Relaxed point defects in TlTiWO5F (Ima2)

Each is one defect in a periodic cell, named by the atoms that it adds and removes. Nearby atoms may have rearranged, and its site needn't be the most stable one. Unless it was free, the lattice is the bulk crystal's, which may come from another functional.

Ti in place of one Tl atom (F8O40Ti9Tl7W8, charge +3), loosely relaxed in r2SCAN:
72
Lattice="7.2434 0 7.3936 7.2434 0 -7.3936 7.2434 10.1762 0" pbc="T T T"
W 10.815 5.123 -6.844
O 11.33 3.89 -5.291
O 10.422 6.337 -5.277
O 14.986 8.95 -4.26
O 6.758 1.325 -4.225
Tl 9.046 3.702 -3.739
Tl 12.689 6.292 -3.703
W 11.015 10.097 -3.232
W 7.297 0.007 -3.066
W 10.784 0.031 -3.097
F 5.307 3.222 -2.967
F 12.794 3.226 -2.968
O 9.047 0.773 -2.882
F 9.049 6.926 -2.938
F 16.302 6.989 -2.931
O 12.687 9.442 -2.933
O 6.583 1.237 -1.59
O 11.535 1.221 -1.604
O 3.737 1.28 -1.582
O 14.965 9.034 -1.551
O 17.634 9.025 -1.567
O 10.243 9.143 -1.511
Ti 1.776 0.476 -1.29
Ti 5.257 2.361 -1.18
Ti 12.798 2.385 -1.168
Ti 9.083 7.523 -1.094
Ti 16.313 7.838 -1.145
O 6.669 3.796 -0.639
O 11.433 3.768 -0.622
O 4.053 3.856 -0.627
O 14.056 3.86 -0.643
O 7.68 6.43 -0.607
O 10.43 6.415 -0.61
O 14.944 6.46 -0.604
O 17.64 6.453 -0.598
Tl 8.957 1.401 0.017
Tl 12.671 8.563 0.101
Tl 19.895 8.605 0.091
W 14.467 5.148 0.532
O 9.045 4.457 0.62
W 7.164 5.013 0.573
W 10.875 4.959 0.621
F 5.317 1.866 0.732
F 12.794 1.857 0.733
O 16.283 4.509 0.742
O 12.656 5.746 0.727
O 5.429 5.758 0.733
F 9.061 8.332 0.748
F 16.3 8.348 0.772
O 6.795 3.831 2.042
O 11.305 3.816 2.052
O 14.012 3.883 2.1
O 7.703 6.324 2.087
O 10.403 6.314 2.075
O 14.911 6.344 2.111
Ti 5.347 2.71 2.51
Ti 12.784 2.683 2.523
Ti 9.047 7.417 2.513
Ti 16.288 7.413 2.52
O 6.724 1.24 3.016
O 11.382 1.228 3.023
O 17.64 8.84 3.098
O 14.96 8.852 3.105
O 10.356 8.96 3.114
O 4.098 1.335 3.156
Tl 12.642 6.292 3.704
Tl 8.99 3.758 3.79
W 14.308 10.104 4.16
O 9.055 0.698 4.312
O 12.649 9.436 4.431
O 7.14 1.284 5.802
O 15.09 9.149 5.887

Ti in place of one Tl atom (F8O40Ti9Tl7W8, charge +4, atomic moments summing to 0.9 μB), loosely relaxed in r2SCAN:
72
Lattice="7.2434 0 7.3936 7.2434 0 -7.3936 7.2434 10.1762 0" pbc="T T T"
W 10.798 5.103 -6.853
O 11.31 3.887 -5.292
O 10.424 6.33 -5.287
O 14.981 8.931 -4.26
O 6.776 1.314 -4.211
Tl 9.041 3.716 -3.682
Tl 12.65 6.343 -3.672
W 11.017 10.109 -3.289
W 10.797 0.001 -3.083
F 5.317 3.197 -2.969
F 12.789 3.204 -2.964
W 14.557 10.155 -3.047
O 9.054 0.74 -2.882
F 9.035 6.918 -2.937
F 16.302 6.977 -2.937
O 12.668 9.436 -2.934
O 6.577 1.216 -1.586
O 11.533 1.202 -1.594
O 3.723 1.262 -1.594
O 17.643 9.003 -1.575
O 10.106 9.178 -1.567
O 14.963 9.017 -1.55
Ti 1.845 0.653 -1.359
Ti 5.316 2.387 -1.168
Ti 12.697 2.448 -1.139
Ti 9.109 7.443 -1.06
Ti 16.315 7.806 -1.139
O 14.063 3.84 -0.656
O 4.042 3.841 -0.636
O 6.669 3.78 -0.635
O 11.402 3.754 -0.608
O 7.675 6.427 -0.604
O 10.458 6.395 -0.625
O 14.946 6.444 -0.623
O 17.636 6.441 -0.609
Tl 8.973 1.357 0.113
Tl 12.663 8.564 0.117
Tl 19.859 8.599 0.131
W 14.453 5.139 0.521
O 9.042 4.459 0.645
W 7.137 4.997 0.611
F 5.292 1.866 0.728
F 12.809 1.856 0.73
O 16.277 4.504 0.727
W 10.861 4.936 0.704
O 12.652 5.724 0.717
O 5.421 5.753 0.719
F 9.077 8.293 0.748
F 16.301 8.333 0.765
O 6.773 3.843 2.045
O 11.315 3.795 2.069
O 14.03 3.873 2.092
O 7.711 6.316 2.09
O 10.4 6.3 2.077
O 14.902 6.342 2.091
Ti 12.843 2.648 2.534
Ti 5.296 2.69 2.52
Ti 9.039 7.429 2.511
Ti 16.288 7.396 2.518
O 6.737 1.26 2.946
O 11.404 1.202 2.951
O 17.641 8.828 3.071
O 10.374 8.94 3.115
O 14.989 8.857 3.11
O 4.098 1.332 3.167
Tl 12.699 6.341 3.751
Tl 8.962 3.938 3.856
W 14.332 10.158 4.105
O 9.071 0.775 4.228
O 12.684 9.462 4.412
O 7.171 1.256 5.795
O 15.132 9.287 5.881

Ti in place of one Tl atom (F8O40Ti9Tl7W8, charge +2, atomic moments summing to 0.9 μB), loosely relaxed in r2SCAN:
72
Lattice="7.2434 0 7.3936 7.2434 0 -7.3936 7.2434 10.1762 0" pbc="T T T"
W 10.802 5.11 -6.843
O 11.321 3.875 -5.294
O 10.413 6.325 -5.279
O 14.979 8.949 -4.278
O 6.752 1.327 -4.227
Tl 9.039 3.7 -3.772
Tl 12.711 6.385 -3.762
W 10.931 10.099 -3.226
W 7.263 -0.001 -3.082
W 10.801 0.039 -3.082
F 12.771 3.217 -2.957
O 9.044 0.737 -2.884
F 5.31 3.217 -2.946
F 9.059 6.894 -2.949
F 16.291 6.979 -2.94
O 12.664 9.485 -2.948
O 6.61 1.236 -1.577
O 11.474 1.223 -1.575
O 14.945 9.003 -1.569
O 17.64 8.994 -1.563
O 3.75 1.246 -1.481
O 10.345 9.016 -1.544
Ti 1.874 0.461 -1.182
Ti 12.816 2.343 -1.168
Ti 5.275 2.352 -1.163
Ti 16.303 7.83 -1.158
Ti 9.114 7.568 -1.131
O 4.06 3.847 -0.619
O 6.672 3.8 -0.622
O 11.401 3.77 -0.614
O 14.024 3.843 -0.628
O 7.691 6.428 -0.601
O 10.421 6.392 -0.594
O 14.94 6.433 -0.611
O 17.619 6.43 -0.602
Tl 8.987 1.436 -0.034
Tl 12.621 8.623 0.025
Tl 19.946 8.664 0.01
W 14.451 5.137 0.535
W 7.162 5.048 0.566
W 10.859 4.957 0.607
F 12.765 1.847 0.748
F 5.34 1.86 0.746
O 9.034 4.451 0.658
O 16.274 4.489 0.744
O 12.652 5.744 0.741
O 5.417 5.767 0.736
F 9.1 8.352 0.746
F 16.273 8.336 0.761
O 11.299 3.822 2.074
O 6.785 3.852 2.061
O 14.01 3.868 2.104
O 7.698 6.348 2.082
O 10.406 6.322 2.094
O 14.906 6.331 2.109
Ti 5.366 2.721 2.521
Ti 12.755 2.692 2.534
Ti 9.063 7.435 2.508
Ti 16.278 7.415 2.511
O 6.731 1.24 3.007
O 11.373 1.25 3.072
O 14.974 8.84 3.13
O 17.636 8.842 3.053
O 10.379 8.942 3.135
O 4.106 1.327 3.157
Tl 12.613 6.383 3.647
Tl 9.003 3.701 3.715
W 14.378 10.143 4.177
O 9.052 0.715 4.305
O 12.686 9.492 4.475
O 7.06 1.282 5.806
O 15.136 9.142 5.898

F in place of one O atom (F17O79Ti16Tl16W16, charge +1), loosely relaxed in r2SCAN:
144
Lattice="-14.4868 0 0 -7.2434 10.1762 -7.3936 -7.2434 -10.1762 -7.3936" pbc="T T T"
Ti -12.66 -2.721 -12.259
Ti -23.527 2.726 -12.256
Ti -19.906 -2.727 -12.244
Ti -16.291 2.74 -12.234
O -25.816 -1.285 -11.689
O -21.239 -1.287 -11.683
O -18.575 -1.284 -11.683
O -13.994 -1.276 -11.7
O -24.867 1.3 -11.693
O -22.197 1.295 -11.692
O -17.603 1.303 -11.695
O -14.94 1.319 -11.685
Tl -16.282 -3.657 -11.194
Tl -23.537 -3.643 -11.213
Tl -19.934 3.64 -11.167
Tl -12.626 3.59 -11.178
W -21.712 0.006 -10.528
W -18.09 0.009 -10.532
W -14.467 0.012 -10.539
W -10.847 0.005 -10.531
F -19.922 -3.247 -10.315
F -12.656 -3.243 -10.338
O -23.527 -0.646 -10.34
O -16.279 -0.642 -10.349
O -19.902 0.665 -10.347
O -12.661 0.665 -10.338
F -23.53 3.251 -10.34
F -16.269 3.263 -10.329
O -21.257 -1.232 -8.977
O -18.544 -1.236 -8.986
O -14.02 -1.237 -8.994
O -11.308 -1.233 -8.987
O -22.169 1.25 -8.989
O -17.638 1.247 -8.989
O -14.926 1.242 -8.98
O -10.399 1.248 -8.987
Ti -16.279 -7.822 -8.572
Ti -9.036 -7.802 -8.553
Ti -12.663 -2.35 -8.568
Ti -16.278 2.36 -8.551
Ti -9.041 2.364 -8.557
Ti -19.913 7.817 -8.561
Ti -19.899 -2.348 -8.549
Ti -12.682 7.813 -8.549
O -22.163 -6.348 -8.09
O -17.648 -6.384 -8.006
O -14.958 -6.386 -7.989
O -10.351 -6.365 -7.977
O -18.588 -3.801 -7.974
O -13.99 -3.804 -7.997
O -11.32 -3.787 -7.977
O -22.2 3.805 -7.991
O -17.617 3.803 -8
O -14.954 3.791 -7.972
O -10.378 3.801 -7.993
O -21.25 6.388 -7.998
O -18.576 6.381 -8.008
O -14.001 6.372 -8.002
O -11.342 6.38 -7.988
O -21.234 -3.761 -7.895
Tl -19.868 -8.885 -7.48
Tl -16.27 -1.389 -7.508
Tl -9.027 -1.426 -7.501
Tl -12.653 1.423 -7.491
Tl -19.908 1.454 -7.504
Tl -9.031 8.672 -7.484
Tl -16.296 8.756 -7.478
Tl -12.777 -8.771 -7.43
W -7.248 -5.151 -6.865
W -18.088 -5.102 -6.839
W -14.469 -5.09 -6.84
W -10.847 -5.078 -6.822
W -18.095 5.093 -6.844
W -14.473 5.093 -6.829
W -10.855 5.09 -6.834
W -7.232 5.095 -6.835
O -16.293 -4.441 -6.653
F -16.289 -8.327 -6.646
F -9.003 -8.288 -6.637
O -19.924 -5.717 -6.591
O -12.653 -5.741 -6.649
O -9.017 -4.431 -6.622
F -19.873 -1.812 -6.615
F -12.675 -1.836 -6.643
F -16.296 1.836 -6.63
F -9.042 1.843 -6.64
O -19.909 4.444 -6.648
O -12.667 4.435 -6.633
O -16.287 5.747 -6.643
O -9.045 5.748 -6.639
F -19.907 8.342 -6.645
F -12.678 8.335 -6.633
O -17.643 -6.316 -5.287
O -14.927 -6.327 -5.289
O -10.394 -6.314 -5.263
O -7.681 -6.284 -5.295
O -18.548 -3.824 -5.28
O -14.022 -3.849 -5.295
O -11.303 -3.836 -5.281
O -10.401 3.849 -5.287
O -7.685 3.85 -5.289
O -17.651 3.851 -5.294
O -14.934 3.856 -5.271
O -18.551 6.337 -5.299
O -14.021 6.333 -5.286
O -11.31 6.33 -5.279
O -6.776 6.336 -5.288
F -6.782 -3.8 -5.222
Ti -12.673 -2.716 -4.873
Ti -16.288 2.743 -4.87
Ti -9.041 2.733 -4.87
Ti -5.241 -2.585 -4.815
O -18.532 -1.294 -4.275
O -14.022 -1.295 -4.3
O -11.347 -1.289 -4.293
O -6.749 -1.305 -4.318
O -17.634 1.297 -4.268
O -14.972 1.29 -4.287
O -10.381 1.291 -4.298
O -7.723 1.278 -4.295
Tl -16.209 -3.729 -3.764
Tl -12.644 3.704 -3.799
Tl -5.432 3.726 -3.81
Tl -9.204 -3.657 -3.695
W -7.244 -0.026 -3.155
W -14.48 -0.001 -3.141
W -10.86 0.007 -3.14
W -3.6 0.067 -3.052
F -12.672 -3.236 -2.952
F -5.413 -3.228 -2.957
O -9.051 -0.67 -2.957
O -5.43 0.636 -2.953
O -16.3 -0.639 -2.912
O -12.677 0.657 -2.943
F -16.33 3.234 -2.936
F -9.045 3.245 -2.944
O -14.025 -1.228 -1.586
O -11.314 -1.236 -1.591
O -6.795 -1.246 -1.592
O -4.08 -1.245 -1.586
O -10.4 1.234 -1.593
O -7.687 1.235 -1.6
O -3.182 1.245 -1.556
O -14.952 1.252 -1.584
